Relaxed structures: P63/mmc Os(0001) on P42/nmc ZrO2(101)

7 cells of Os(0001) on 2 of ZrO2(101), with [1-540] along [010]; the film is strained by +1.1% and −0.4% in the plane and +0.0% along its normal. The learned potential PET-MAD placed the film on the substrate, for up to three pairs of terminations. DFT then relaxed up to 6 Å on each side of the interface, with the rest of the substrate held and the rest of the film rigid, and the same atoms of each slab alone.

The interface (O56Os42Zr28), relaxed in r2SCAN+rVV10:
126
Lattice="-7.1917 0 0 -3.5958 -6.3232 0 0 0 46.08" pbc="T T F"
O -5.413 -0.567 6.927
O -1.818 -0.567 6.927
O -7.19 -4.065 7.143
O -3.594 -4.065 7.143
Zr -8.994 -5.008 7.756
Zr -5.399 -5.008 7.756
Zr -7.173 -1.747 7.873
Zr -3.577 -1.747 7.873
O -5.387 -2.622 8.445
O -1.791 -2.622 8.445
O -7.2 -6.211 8.704
O -3.604 -6.211 8.704
O -8.995 -4.787 9.841
O -5.399 -4.787 9.841
O -7.187 -2.025 10.109
O -3.591 -2.025 10.109
Zr -5.392 -2.908 10.701
Zr -1.796 -2.908 10.701
Zr -7.19 -6.034 10.756
Zr -3.594 -6.034 10.756
O -5.393 -0.58 11.328
O -1.797 -0.58 11.328
O -7.193 -4.152 11.607
O -3.597 -4.152 11.607
O -5.394 -2.713 12.791
O -1.798 -2.713 12.791
O -7.192 -6.301 13.085
O -3.596 -6.301 13.085
Zr -7.192 -3.995 13.678
Zr -3.596 -3.995 13.678
Zr -5.394 -0.834 13.678
Zr -1.798 -0.834 13.678
O -8.99 -4.852 14.27
O -5.394 -4.852 14.27
O -7.192 -2.117 14.564
O -3.596 -2.117 14.564
O -5.394 -0.668 15.748
O -1.798 -0.668 15.748
O -7.192 -4.256 16.043
O -3.596 -4.256 16.043
Zr -8.99 -5.112 16.635
Zr -5.394 -5.112 16.635
Zr -7.192 -1.951 16.635
Zr -3.596 -1.951 16.635
O -5.394 -2.807 17.227
O -1.798 -2.807 17.227
O -7.192 -0.072 17.522
O -3.596 -0.072 17.522
O -8.99 -4.946 18.706
O -5.394 -4.946 18.706
O -7.192 -2.211 19.001
O -3.596 -2.211 19.001
Zr -7.192 -6.229 19.593
Zr -3.596 -6.229 19.593
Zr -5.394 -3.067 19.593
Zr -1.798 -3.067 19.593
O -5.394 -0.762 20.185
O -1.798 -0.762 20.185
O -7.192 -4.35 20.48
O -3.596 -4.35 20.48
O -1.803 -2.899 21.643
O -5.397 -2.901 21.683
O -7.156 -0.163 21.961
O -3.63 -0.169 21.955
Zr -7.175 -4.193 22.541
Zr -3.597 -4.204 22.549
Zr -5.393 -1.036 22.508
Zr -1.8 -0.993 22.59
O -5.393 -5.1 22.946
O -8.973 -4.985 23.267
O -7.286 -2.303 23.432
O -3.52 -2.313 23.437
O -5.403 -0.919 24.531
O -1.845 -0.758 24.737
O -3.708 -4.498 24.935
O -7.043 -4.437 24.964
Zr -8.973 -5.292 25.461
Zr -7.16 -2.168 25.47
Zr -3.584 -2.095 25.468
Zr -5.364 -5.29 25.794
O -1.798 -3.055 25.917
O -5.311 -2.897 26.302
O -6.962 -0.381 26.439
O -3.957 -0.231 26.429
Os -2.856 -4.521 28.541
Os -7.459 -3.667 28.539
Os -4.913 -2.767 28.461
Os -2.289 -1.813 28.535
Os -6.962 -0.85 28.484
Os -4.311 -0.003 28.473
Os -5.395 -5.412 28.567
Os -5.394 -1.216 30.549
Os -3.842 -5.73 30.618
Os -8.477 -4.829 30.597
Os -5.918 -3.916 30.606
Os -3.345 -3.025 30.585
Os -7.959 -2.117 30.589
Os -2.827 -0.328 30.605
Os -5.399 -5.427 32.732
Os -2.829 -4.52 32.74
Os -7.454 -3.62 32.74
Os -4.885 -2.708 32.725
Os -2.313 -1.82 32.738
Os -6.93 -0.917 32.727
Os -4.375 -0.015 32.728
Os -3.857 -5.733 34.917
Os -8.48 -4.83 34.917
Os -5.912 -3.926 34.917
Os -3.343 -3.023 34.917
Os -7.966 -2.12 34.917
Os -5.398 -1.216 34.917
Os -2.83 -0.313 34.917
Os -5.4 -5.432 37.094
Os -2.831 -4.529 37.094
Os -7.454 -3.626 37.094
Os -4.886 -2.723 37.094
Os -2.317 -1.819 37.094
Os -6.941 -0.916 37.094
Os -4.372 -0.013 37.094
Os -3.851 -5.738 39.177
Os -8.474 -4.834 39.177
Os -5.906 -3.931 39.177
Os -3.337 -3.028 39.177
Os -7.961 -2.124 39.177
Os -5.392 -1.221 39.177
Os -2.824 -0.318 39.177

The strained slab of P63/mmc Os(0001) alone (Os42), relaxed in r2SCAN+rVV10:
42
Lattice="-7.1917 0 0 -3.5958 -6.3232 0 0 0 24" pbc="T T F"
Os -7.962 -6.321 6.68
Os -5.393 -5.418 6.68
Os -2.825 -4.514 6.68
Os -7.448 -3.611 6.68
Os -4.88 -2.708 6.68
Os -2.311 -1.804 6.68
Os -6.934 -0.901 6.68
Os -3.848 -5.723 8.749
Os -8.472 -4.82 8.749
Os -5.903 -3.917 8.749
Os -3.335 -3.014 8.749
Os -7.958 -2.11 8.749
Os -5.389 -1.207 8.749
Os -2.821 -0.304 8.749
Os -7.962 -6.322 10.895
Os -5.393 -5.418 10.895
Os -2.825 -4.515 10.895
Os -7.448 -3.612 10.895
Os -4.88 -2.708 10.895
Os -2.311 -1.805 10.895
Os -6.934 -0.902 10.895
Os -3.855 -5.725 13.076
Os -8.478 -4.821 13.076
Os -5.91 -3.918 13.076
Os -3.341 -3.015 13.076
Os -7.964 -2.111 13.076
Os -5.396 -1.208 13.076
Os -2.827 -0.305 13.076
Os -5.397 -5.424 15.253
Os -2.829 -4.521 15.253
Os -7.452 -3.618 15.253
Os -4.884 -2.714 15.253
Os -2.315 -1.811 15.253
Os -6.938 -0.908 15.253
Os -4.37 -0.004 15.253
Os -3.849 -5.729 17.336
Os -8.472 -4.826 17.336
Os -5.904 -3.923 17.336
Os -3.335 -3.019 17.336
Os -7.958 -2.116 17.336
Os -5.39 -1.213 17.336
Os -2.822 -0.31 17.336
